Relaxed crystal structures

Dy3WO6(BO3) (P63), relaxed in r2SCAN:
{"group": "P6_3", "cell": {"a": 8.442, "c": 5.334}, "sites": [["Dy", "6c", 0.083, 0.3579, 0], ["W", "2b", "1/3", "2/3", 0.458], ["B", "2a", 0, 0, 0.3348], ["O", "6c", 0.0543, 0.1821, 0.3444], ["O", "6c", 0.1328, 0.6183, 0.2234], ["O", "6c", 0.1974, 0.7322, 0.6661]]}

DyBO3 (P212121), relaxed in r2SCAN:
{"group": "P2_12_12_1", "cell": {"a": 4.318, "b": 6.467, "c": 8.351}, "sites": [["Dy", "4a", 0.1989, 0.0099, -0.0137], ["B", "4a", 0.2775, 0.3665, 0.253], ["O", "4a", 0.5463, 0.4737, 0.2754], ["O", "4a", 0.1808, 0.3421, 0.0942], ["O", "4a", 0.1131, 0.2909, 0.3805]]}

Na3Dy2(BO3)3 (Amm2), relaxed in r2SCAN:
{"group": "Amm2", "cell": {"a": 5.047, "b": 10.961, "c": 6.755}, "sites": [["Dy", "4e", 0.5, 0.2098, 0], ["Na", "2a", 0, 0, 0.883], ["Na", "2b", 0.5, 0, 0.6368], ["Na", "2a", 0, 0, 0.3328], ["B", "4d", 0, 0.2764, 0.1766], ["B", "2b", 0.5, 0, 0.2203], ["O", "4d", 0, 0.1619, 0.0977], ["O", "8f", 0.2383, 0.3352, 0.2081], ["O", "2b", 0.5, 0, 0.015], ["O", "4e", 0.5, 0.109, 0.318]]}

Na3Dy2(BO3)3 (C2), relaxed in r2SCAN:
{"group": "C2", "cell": {"a": 10.933, "b": 6.725, "c": 5.093, "beta": 88.89}, "sites": [["Dy", "4c", 0.2104, 0, 0.4864], ["Na", "2a", 0, 0.8861, 0], ["Na", "2b", 0, 0.6386, 0.5], ["Na", "2a", 0, 0.3369, 0], ["B", "4c", 0.2759, 0.1781, 0.012], ["B", "2b", 0, 0.2204, 0.5], ["O", "4c", 0.161, 0.1016, 0.0423], ["O", "4c", 0.3379, 0.2216, 0.2402], ["O", "4c", 0.3318, 0.1949, 0.768], ["O", "2b", 0, 0.0141, 0.5], ["O", "4c", 0.1076, 0.3181, 0.5409]]}

DyB3O6 (C2), relaxed in r2SCAN:
{"group": "C2", "cell": {"a": 6.202, "b": 5.905, "c": 6.582, "beta": 77.04}, "sites": [["Dy", "2b", 0, 0.735, 0.5], ["B", "2a", 0, -0.0555, 0], ["B", "4c", 0.2745, 0.117, 0.1937], ["O", "4c", 0.1776, 0.0853, 0.0342], ["O", "4c", 0.4186, 0.3005, 0.1854], ["O", "4c", 0.2547, -0.0045, 0.3758]]}

DySc(BO3)2 (C2), relaxed in r2SCAN:
{"group": "C2", "cell": {"a": 7.85, "b": 9.818, "c": 6.248, "beta": 111.37}, "sites": [["Dy", "2a", 0, 0, 0], ["Dy", "2a", 0, 0.5152, 0], ["Sc", "4c", 0.2739, 0.7189, 0.4535], ["B", "2b", 0, 0.4906, 0.5], ["B", "2b", 0, 0.9443, 0.5], ["B", "4c", 0.7364, 0.759, 0.0435], ["O", "2b", 0, 0.3503, 0.5], ["O", "4c", 0.4183, 0.0605, 0.6254], ["O", "2b", 0, 0.0847, 0.5], ["O", "4c", 0.7854, 0.6791, 0.8979], ["O", "4c", 0.5849, 0.3796, 0.3687], ["O", "4c", 0.6674, 0.6966, 0.1926], ["O", "4c", 0.2521, 0.898, 0.9766]]}

Na2Dy3O(BO3)3 (Cm), relaxed in r2SCAN:
{"group": "Cm", "cell": {"a": 7.971, "b": 16.051, "c": 3.52, "beta": 102.9}, "sites": [["Dy", "2a", 0, 0, 0], ["Dy", "4b", 0.1305, 0.3808, 0.3197], ["Na", "4b", 0.2511, 0.1794, 0.6484], ["B", "2a", 0.3701, 0, 0.6892], ["B", "4b", 0.953, 0.1902, 0.0637], ["O", "2a", 0.8058, 0, 0.4026], ["O", "4b", 0.465, 0.9266, 0.7348], ["O", "2a", 0.1959, 0, 0.607], ["O", "4b", 0.0809, 0.1352, 0.059], ["O", "4b", 0.9761, 0.2665, 0.2379], ["O", "4b", 0.7827, 0.1649, 0.8921]]}

Na2Dy3O(BO3)3 (P1), relaxed in PBEsol:
{"group": "P1", "cell": {"a": 3.515, "b": 7.924, "c": 8.891, "alpha": 113.26, "beta": 95.13, "gamma": 102.33}, "sites": [["Na", "1a", 0, 0, 0], ["Na", "1a", 0.3248, 0.3666, 0.7097], ["Dy", "1a", 0.5621, 0.9315, 0.3613], ["Dy", "1a", 0.756, 0.4383, 0.1068], ["Dy", "1a", 0.9814, 0.6769, 0.5821], ["B", "1a", 0.2414, 0.2992, 0.3503], ["B", "1a", 0.2695, 0.6925, 0.9702], ["B", "1a", 0.6351, 0.0743, 0.728], ["O", "1a", 0.0515, 0.6598, 0.8206], ["O", "1a", 0.145, 0.1243, 0.3514], ["O", "1a", 0.2232, 0.3222, 0.2024], ["O", "1a", 0.2798, 0.5317, 0.0028], ["O", "1a", 0.3629, 0.4679, 0.497], ["O", "1a", 0.4604, 0.8687, 0.09], ["O", "1a", 0.5763, 0.1582, 0.8872], ["O", "1a", 0.5976, 0.8743, 0.6527], ["O", "1a", 0.71, 0.1632, 0.6265], ["O", "1a", 0.9593, 0.7298, 0.3426]]}

K2Dy3O(BO3)3 (Cm), relaxed in r2SCAN:
{"group": "Cm", "cell": {"a": 8.356, "b": 16.372, "c": 3.537, "beta": 103.44}, "sites": [["Dy", "2a", 0, 0, 0], ["Dy", "4b", 0.1356, 0.3799, 0.3116], ["K", "4b", 0.2498, 0.1781, 0.5953], ["B", "2a", 0.3853, 0, 0.6776], ["B", "4b", 0.9417, 0.1911, 0.0282], ["O", "2a", 0.8146, 0, 0.3941], ["O", "4b", 0.4809, 0.9288, 0.7268], ["O", "2a", 0.2172, 0, 0.5911], ["O", "4b", 0.049, 0.1317, -0.0123], ["O", "4b", 0.9852, 0.2659, 0.193], ["O", "4b", 0.7728, 0.1707, 0.8933]]}

Ca3Dy3(BO3)5 (P63mc), relaxed in PBEsol:
{"group": "P6_3mc", "cell": {"a": 10.347, "c": 5.998}, "sites": [["Ca", "6c", 0.5284, 0.4716, 0.3185], ["Dy", "6c", 0.8461, 0.1539, 0.0001], ["B", "6c", 0.8095, 0.1905, 0.5283], ["B", "2a", 0, 0, 0.8381], ["B", "2b", "1/3", "2/3", 0.469], ["O", "12d", 0.3576, 0.0631, 0.6398], ["O", "6c", 0.9234, 0.0766, 0.3449], ["O", "6c", 0.4108, 0.5892, 0.4695], ["O", "6c", 0.7764, 0.2236, 0.3235]]}

DyGeBO5 (P31), relaxed in PBEsol:
{"group": "P3_1", "cell": {"a": 6.751, "c": 6.675}, "sites": [["Dy", "3a", 0.5789, 0.0084, 0], ["Ge", "3a", 0.5612, -0.014, 0.4964], ["B", "3a", 0.1211, 0.0229, 0.9507], ["O", "3a", 0.3619, 0.208, -0.0034], ["O", "3a", 0.1788, 0.3328, 0.3179], ["O", "3a", 0.6139, 0.4698, 0.3502], ["O", "3a", 0.4647, 0.6303, -0.0268], ["O", "3a", 0.0784, 0.0529, 0.7428]]}

Li2Dy3O(BO3)3 (P1), relaxed in r2SCAN:
{"group": "P1", "cell": {"a": 3.505, "b": 7.788, "c": 8.576, "alpha": 113.26, "beta": 91.17, "gamma": 103.45}, "sites": [["Li", "1a", 0.985, 0.97, 0.005], ["Li", "1a", 0.098, 0.3151, 0.6706], ["Dy", "1a", 0.4133, 0.9067, 0.3484], ["Dy", "1a", 0.6141, 0.4061, 0.0702], ["Dy", "1a", 0.7877, 0.6495, 0.5656], ["B", "1a", 0.0797, 0.2726, 0.3358], ["B", "1a", 0.166, 0.6738, 0.9446], ["B", "1a", 0.437, 0.0524, 0.7146], ["O", "1a", -0.0765, 0.6723, 0.8176], ["O", "1a", 0.0063, 0.0937, 0.3354], ["O", "1a", 0.0609, 0.2976, 0.1858], ["O", "1a", 0.1545, 0.4942, -0.0483], ["O", "1a", 0.1775, 0.4351, 0.4907], ["O", "1a", 0.38, 0.842, 0.0701], ["O", "1a", 0.3493, 0.1051, 0.8762], ["O", "1a", 0.4036, 0.854, 0.6086], ["O", "1a", 0.5345, 0.1715, 0.6317], ["O", "1a", 0.7988, 0.6917, 0.3129]]}

K2Dy3O(BO3)3 (Cm), relaxed in PBEsol:
{"group": "Cm", "cell": {"a": 8.336, "b": 16.313, "c": 3.527, "beta": 103.65}, "sites": [["Dy", "2a", 0, 0, 0], ["Dy", "4b", 0.1376, 0.3802, 0.3035], ["K", "4b", 0.2523, 0.1782, 0.5884], ["B", "2a", 0.3867, 0, 0.6669], ["B", "4b", 0.9448, 0.1908, 0.0201], ["O", "2a", 0.816, 0, 0.388], ["O", "4b", 0.4832, 0.9284, 0.7177], ["O", "2a", 0.2178, 0, 0.5778], ["O", "4b", 0.0531, 0.1313, -0.0216], ["O", "4b", 0.9884, 0.2661, 0.1854], ["O", "4b", 0.7749, 0.1701, 0.8858]]}
